Relaxed surfaces of CaH4As2O8 (P-1)

Miller indices refer to the conventional cell with roughly a = 5.7 Å, b = 7.7 Å, c = 8.5 Å, alpha = 109.6°, beta = 109.9°, gamma = 92.5°. A slab's termination, or an adsorbate's site, needn't be the most stable one. Unless it was free, the lattice is the bulk crystal's, which may come from another functional.

A (010) slab (16 As, 8 Ca, 32 H and 64 O atoms), relaxed in r2SCAN:
120
Lattice="8.5481 0 0 -3.8705 10.7717 0 0 0 29.1743" pbc="T T F"
H 3.459 8.738 7.843
O 4.583 0.905 7.931
H 0.187 2.057 7.909
O 2.52 6.331 7.869
H 2.156 5.448 8.08
H 4.092 0.107 8.205
O -1.032 5.088 8.222
H -1.661 7.218 8.159
O -3.18 10.231 8.155
O -0.473 2.241 8.593
O 4.845 3.53 8.639
O -2.469 7.512 8.615
O 2.856 8.85 8.594
O -0.67 9.493 9.137
As 4.554 2.038 9.247
As -0.378 3.926 9.172
O 1.352 4.156 9.229
As -2.378 9.203 9.16
As 2.426 7.294 9.302
H 1.865 3.361 9.535
H -0.116 8.732 9.483
Ca 7.509 0.118 9.831
O 2.904 2 9.815
Ca 5.52 5.375 9.776
O 0.882 7.466 9.873
O 5.605 1.417 10.398
O 3.597 6.768 10.356
O -1.158 3.914 10.631
O -3.125 9.282 10.638
H 2.79 1.467 10.669
H 0.625 6.662 11.119
O 2.709 9.465 11.43
O 4.674 4.072 11.53
O -0.199 1.288 11.675
O -2.211 6.669 11.664
O 2.536 0.64 11.96
O 0.529 6.072 11.955
H 1.449 4.639 12.236
Ca 4.407 7.95 12.328
H -0.52 10.132 12.253
Ca 6.422 2.595 12.356
O 2.016 3.867 12.488
O 0.064 9.32 12.464
As 1.028 0.725 12.642
As -1.034 6.086 12.673
As 1.703 9.815 12.701
As 3.647 4.409 12.778
O 5.605 0.579 13.327
O 3.59 5.965 13.348
O -3.282 9.988 13.35
O -1.296 4.604 13.375
H -0.549 8.017 13.738
H 1.383 2.601 13.835
O 2.302 8.652 13.842
O 4.222 3.282 13.952
O 1.08 1.708 14.087
O -0.861 7.143 14.05
H 4.366 0.782 14.426
H -3.229 10.071 14.395
H 2.383 6.173 14.513
H 3.619 3.234 14.749
H 1.732 8.615 14.661
H -1.205 4.716 14.779
O 6.904 2.308 15.087
O 4.975 7.645 15.124
O 3.762 0.734 15.222
H 6.601 1.415 15.34
O 1.812 6.136 15.332
H 4.663 6.77 15.436
O 2.38 3.437 15.847
O -1.152 4.799 15.824
O 0.524 8.822 15.827
O -3.137 10.184 15.8
As 0.467 10.379 16.396
As 6.956 3.291 16.532
As 2.411 4.972 16.473
As 5.148 8.701 16.502
O 5.968 0.148 16.687
O 4.051 5.468 16.71
Ca 1.563 1.421 16.818
Ca -0.293 6.838 16.847
H 4.634 4.656 16.922
H 2.665 10.148 16.938
O 5.449 3.375 17.215
O 3.585 8.716 17.22
O -0.364 2.728 17.5
O -2.222 8.119 17.511
O -0.559 10.715 17.645
O 1.406 5.323 17.744
H 3.489 8.125 18.055
O 0.595 0.101 18.544
H 5.194 2.548 18.505
O -1.309 5.506 18.536
O 2.38 2.598 18.776
O 0.518 8.019 18.818
Ca 0.476 3.897 19.343
O 3.232 7.322 19.301
O 5.081 2.015 19.359
Ca -1.406 9.412 19.399
H 6.12 0.655 19.639
H 4.23 6.056 19.691
As 3.431 1.977 19.927
As 1.688 7.494 19.872
O 2.762 10.632 19.945
As 8.363 0.09 20.002
O 4.784 5.294 20.037
As 6.492 5.585 20.014
O 3.14 0.485 20.536
O -0.091 1.775 20.581
O 1.259 5.937 20.58
O -1.965 7.275 20.559
H 3.893 3.909 20.969
O -1.254 4.557 21.019
H 5.776 7.569 21.015
O -3.402 9.699 20.952
H 1.958 9.34 21.094
O 3.401 3.111 21.243
H 7.798 1.959 21.266
H 0.656 6.049 21.332
O 1.594 8.456 21.305

A (010) slab (8 As, 4 Ca, 16 H and 32 O atoms), relaxed in r2SCAN with the first 27 atoms held:
60
Lattice="5.723 0 0 2.8905 8.0445 0 0 0 29.3996" pbc="T T F"
O 4.386 0.207 11.814
O 5.943 2.545 12.124
H 1.796 2.926 12.411
Ca 5.431 6.864 12.495
O 2.73 3.207 12.642
As 5.349 1.123 12.807
As 2.786 4.931 12.853
O 0.899 0.268 13.514
O 7.048 5.423 13.462
H 3.73 2.203 13.954
O 4.071 5.114 14.002
O 4.446 1.595 14.226
H 6.447 4.322 14.587
H 0.877 0.414 14.7
H 3.92 4.55 14.812
O 5.921 7.277 15.173
O 6.295 3.758 15.397
H 6.637 6.669 15.446
O 0.854 0.56 15.886
O 3.319 3.449 15.938
As 1.858 3.941 16.547
As 5.018 7.749 16.593
O 7.637 5.665 16.758
Ca 4.936 2.008 16.905
H 2.847 5.946 16.989
O 4.424 6.327 17.276
O 3.09 0.621 17.586
H 4.535 6.128 7.869
O 6.503 4.521 8.046
O 1.052 0.608 8.058
H 6.109 1.311 8.067
H 1.455 3.859 8.306
O 3.695 0.192 8.747
O 4.184 5.689 8.657
As 2.297 0.86 9.294
O 2.389 2.598 9.342
As 5.48 4.764 9.435
H 3.319 2.895 9.595
O 4.838 3.321 9.925
Ca 8.185 7.083 10.002
O 6.312 5.688 10.518
O 1.567 0.21 10.635
H 5.47 2.835 11.277
O 3.455 5.707 11.529
O 1.187 3.099 17.777
O 5.902 0.665 18.613
O 4.042 3.194 18.727
H 4.984 5.822 18.655
O 5.38 5.528 19.539
Ca 2.148 1.857 19.588
H 7.03 6.021 19.735
O 2.259 6.281 19.839
As 4.914 3.896 19.977
As 8.111 8.019 19.97
O 3.832 0.61 20.555
O 6.221 3.13 20.591
H 3.105 4.812 20.94
O 0.841 0.122 21.098
O 3.736 4.131 21.237
H 4.221 7.334 21.174

A (1-21) slab (16 As, 8 Ca, 32 H and 64 O atoms), relaxed in r2SCAN:
120
Lattice="9.0598 0 0 2.1661 11.5851 0 0 0 28.6191" pbc="T T F"
O 4.409 3.566 7.358
H 6.293 1.473 7.899
H 7.508 8.186 7.898
O 6.76 8.692 8.248
O 5.762 1.472 8.704
O 2.255 9.666 8.747
As 4.74 2.949 8.806
O 9.125 6.645 8.758
H 2.39 8.709 9.044
O 1.777 4.5 9.155
O 5.127 6.691 9.348
O 1.884 0.155 9.406
H 4.102 6.889 9.359
O 2.68 7.174 9.414
H 8.467 6.913 9.486
H 5.582 4.921 9.61
As 1.453 6.059 9.571
As 6.168 7.989 9.738
O 3.613 2.23 9.817
Ca 1.293 2.438 9.814
O 5.784 3.975 9.799
O 8.466 0.509 9.851
As 2.763 10.806 9.907
Ca 6.302 11.496 9.911
H 7.58 0.206 10.178
O 5.428 9.319 10.406
H 7.391 3.648 10.535
O 7.469 7.332 10.526
O 8.343 10.911 10.797
O 8.179 3.489 11.109
O 9.922 6.068 11.237
O 2.84 10.163 11.44
H 1.597 5.781 11.808
H 10.601 9.219 11.856
O 1.637 2.167 12.024
O 3.501 5.298 12.067
O 3.539 0.146 12.216
O 9.719 8.882 12.187
H 3.731 4.362 12.301
As 8.557 10.159 12.263
O 5.523 7.219 12.598
O 6.437 2.107 12.696
Ca 4.823 9.53 12.673
As 2.972 1.577 12.828
H 5.14 2.492 12.82
As 7.559 3.335 12.752
Ca 7.919 6.99 12.785
H 0.648 2.535 12.909
O 4.124 2.823 12.912
O 7.277 9.346 12.93
H 6.889 0.632 13.138
As 4.242 6.377 13.21
O 7.058 4.796 13.342
O 3.092 7.677 13.304
O 9.341 11.274 13.343
O 8.957 2.807 13.592
H 2.18 7.357 13.559
H 2.113 10.874 13.585
O 9.905 6.43 13.961
O 2.869 10.636 14.164
O 2.379 1.384 14.455
O 4.404 5.59 14.658
H 3.136 1.146 15.034
O 5.352 9.213 15.027
H 3.068 4.663 15.061
O 4.967 0.746 15.276
O 2.156 4.343 15.315
O 7.25 7.224 15.278
As 10.066 5.643 15.409
H 7.419 11.388 15.481
O 7.031 2.674 15.69
O 10.184 9.197 15.707
H 4.601 9.485 15.71
Ca 6.39 5.03 15.835
H 9.168 9.528 15.799
As 2.277 10.443 15.791
Ca 9.485 2.49 15.946
As 6.749 8.685 15.867
O 7.871 9.913 15.923
O 8.785 4.801 16.021
H 1.517 7.658 16.318
O 8.603 0.289 16.403
As 5.751 1.861 16.356
O 4.59 3.138 16.432
O 1.748 6.722 16.552
O 3.611 9.853 16.595
H 3.707 2.801 16.763
H 3.651 6.239 16.811
O 2.408 1.857 17.179
O 4.386 5.952 17.382
O 6.129 8.531 17.51
O 5.965 1.109 17.822
O 6.839 4.688 18.093
H 6.917 8.372 18.084
O 8.88 2.701 18.213
H 4.562 0.229 18.441
Ca 8.007 0.524 18.708
As 2.486 1.214 18.712
O 8.524 8.045 18.82
Ca 3.955 9.582 18.805
O 10.695 9.79 18.802
O 5.842 11.511 18.768
As 8.141 4.031 18.881
As 3.795 5.961 19.048
H 8.726 7.099 19.009
H 5.841 5.107 19.133
O 1.198 0.28 19.213
O 2.568 4.845 19.206
H 1.147 5.131 19.26
O 9.181 5.329 19.271
O 3.472 7.52 19.464
H 2.858 3.311 19.575
As 9.568 9.071 19.813
O 2.993 2.354 19.872
O 5.183 5.374 19.861
O 8.546 10.548 19.915
O 7.548 3.328 20.371
H 6.8 3.834 20.721
H 8.016 10.547 20.72
O 9.899 8.454 21.261

A (1-10) slab (12 As, 6 Ca, 24 H and 48 O atoms), relaxed in r2SCAN:
90
Lattice="8.5481 0 0 -3.9513 8.1527 0 0 0 29.3693" pbc="T T F"
H 4.575 2.404 7.905
O -1.975 6.902 7.866
O 4.032 8.032 8.073
O 1.612 1.428 8.229
O 4.893 3.275 8.183
Ca -1.452 4.86 8.52
H 0.988 2.089 8.607
H 3.445 7.46 8.608
As -2.893 8.006 8.681
O 4.44 0.338 9.336
O -0.307 3.108 9.429
O 2.242 6.459 9.491
H 2.445 5.435 9.685
As 4.38 3.686 9.835
O 2.763 4.087 9.876
H 4.546 1.17 9.961
O 5.413 4.983 9.984
As 0.849 7.105 10.221
O -0.37 5.986 10.29
O -2.946 7.866 10.353
O 4.697 2.335 10.767
H -0.23 0.542 11.036
H 1.946 3.267 10.953
As -0.282 2.811 11.067
O 7.694 1.223 11.444
O 1.368 2.744 11.598
Ca -2.248 6.083 11.82
O 1.191 7.717 11.798
O -1.251 3.742 12.041
H 2.008 1.023 12.134
H 1.461 6.976 12.389
O 4.661 4.453 12.682
O 2.343 0.351 12.768
Ca 5.6 2.282 12.93
O 2.01 5.426 12.986
O 4.237 6.951 13.104
H 3.65 7.692 13.432
H 1.416 4.856 13.562
As 3.644 5.388 13.579
O 6.398 0.421 14.147
O -1.369 5.873 14.058
As 2.455 1.082 14.357
O 3.634 2.245 14.353
O 0.546 3.986 14.623
O 0.907 1.624 14.746
H 0.726 2.805 14.685
H -1.249 6.882 14.685
O 6.367 3.366 15.016
As -1.003 4.529 15.013
O 3.603 5.19 15.222
O -1.13 7.89 15.312
As 6.357 0.222 15.791
H 0.036 0.754 15.807
H 2.4 6.071 15.937
O 1.812 6.812 16.265
O 7.991 0.184 16.384
Ca 4.401 3.329 16.439
O -0.891 5.259 16.602
O 5.34 1.158 16.687
H 4.589 6.787 16.98
H -0.556 4.587 17.236
O 2.703 1.868 17.328
Ca -0.251 7.68 17.549
O 4.858 6.046 17.571
O 0.085 2.866 17.771
O 2.307 4.387 17.926
As 1.735 2.8 18.302
H 1.683 5.068 18.334
H -0.494 2.344 18.416
O 5.304 3.275 18.602
O 0.448 5.897 19.016
As 5.201 6.659 19.148
O -2.129 7.777 19.079
O 4.588 0.627 19.385
H 5.454 4.44 19.408
O 7.238 1.524 19.493
As 5.62 1.925 19.534
H 7.556 0.176 19.685
O 1.76 2.503 19.941
O 3.808 7.304 19.878
O 5.561 5.273 20.033
As 0.394 5.758 20.689
Ca 2.904 0.75 20.849
H 0.465 3.521 20.762
H 2.605 6.303 20.762
O -0.159 4.182 21.14
O 5.108 2.336 21.186
O 2.018 5.731 21.296
H 5.426 3.207 21.464
O -0.524 6.861 21.504

A (1-11) slab (12 As, 6 Ca, 24 H and 48 O atoms), relaxed in r2SCAN with the first 33 atoms held:
90
Lattice="9.3021 0 0 -1.8931 9.1659 0 0 0 26.1513" pbc="T T F"
O 5.32 2.354 10.998
O 0.589 2.745 10.966
H -0.242 3.523 11.331
O 8.23 4.301 11.696
O 3.499 4.692 11.664
H 3.195 3.814 12.039
O 1.068 0.204 12.063
H 6.517 1.327 12.112
O 1.33 7.212 12.127
As 1.15 1.846 12.282
H 2.998 7.395 12.28
O 3.976 7.242 12.414
Ca 6.555 7.97 12.445
O 2.654 2.436 12.76
O 5.951 5.623 12.797
As 4.301 5.61 12.903
O 6.807 0.954 12.968
H 3.41 1.642 13.242
O 0.012 2.331 13.516
As 0.625 6.841 13.581
O 4.165 0.849 13.725
O -1.025 6.828 13.687
Ca 7.673 4.48 14.04
O 0.95 5.209 14.07
As 5.67 1.439 14.203
H 1.928 5.056 14.204
H 0.302 1.958 14.372
O 5.752 3.081 14.421
O 3.596 5.239 14.357
H 1.731 8.637 14.446
O 1.427 7.758 14.82
O 5.998 8.149 14.788
H 5.168 8.927 15.153
H 2.987 7.499 7.083
O 2.34 6.791 7.204
O 5.908 8.093 7.769
O 2.489 4.176 8.079
H 5.353 7.386 8.197
O 8.045 1.628 8.316
O 5.502 1.809 8.262
H 7.026 1.77 8.283
H 7.97 4.319 8.364
As 2.883 5.72 8.46
Ca 1.173 2.495 8.79
O 4.459 6.118 8.814
O 0.74 0.15 8.932
As 8.379 0.035 8.953
O -0.68 4.573 9.033
H 5.42 5.303 9.502
O 3.024 1.426 9.626
As 4.694 1.451 9.644
O 1.807 6.26 9.736
O 6.124 4.648 9.922
O 3.023 8.971 10.178
Ca 0.456 8.324 10.335
H 3.989 8.774 10.313
As 7.668 5.204 10.393
O 5.706 8.957 10.397
O 7.831 6.834 10.521
H 2.115 5.93 10.604
H 5.567 3.26 10.691
O 6.212 0.539 15.509
O 1.496 0.958 15.467
H 2.747 7.086 15.721
H 1.217 0.043 15.827
O 6.458 5.679 15.883
O 8.57 3.523 16.002
H 1.026 3.728 16.141
As 6.721 7.311 16.104
O 1.99 3.508 16.189
O 3.412 6.842 16.39
O -1.037 7.801 16.445
Ca 4.458 4.416 16.477
O 3.847 1.824 16.82
As 2.183 1.875 16.798
H 0.463 6.992 17.386
O 6.137 3.185 17.506
As 7.793 3.313 17.466
O 5.761 7.914 17.477
O 1.029 6.269 17.731
Ca 5.73 0.816 17.756
As 2.721 6.688 18.005
H -0.142 1.583 18.143
O 8.136 1.727 18.099
O 1.351 1.559 18.172
H 6.411 8.089 18.173
H -0.187 4.985 18.278
O 3.499 5.328 18.486
O 8.336 4.481 18.602
O 2.835 8.182 18.7
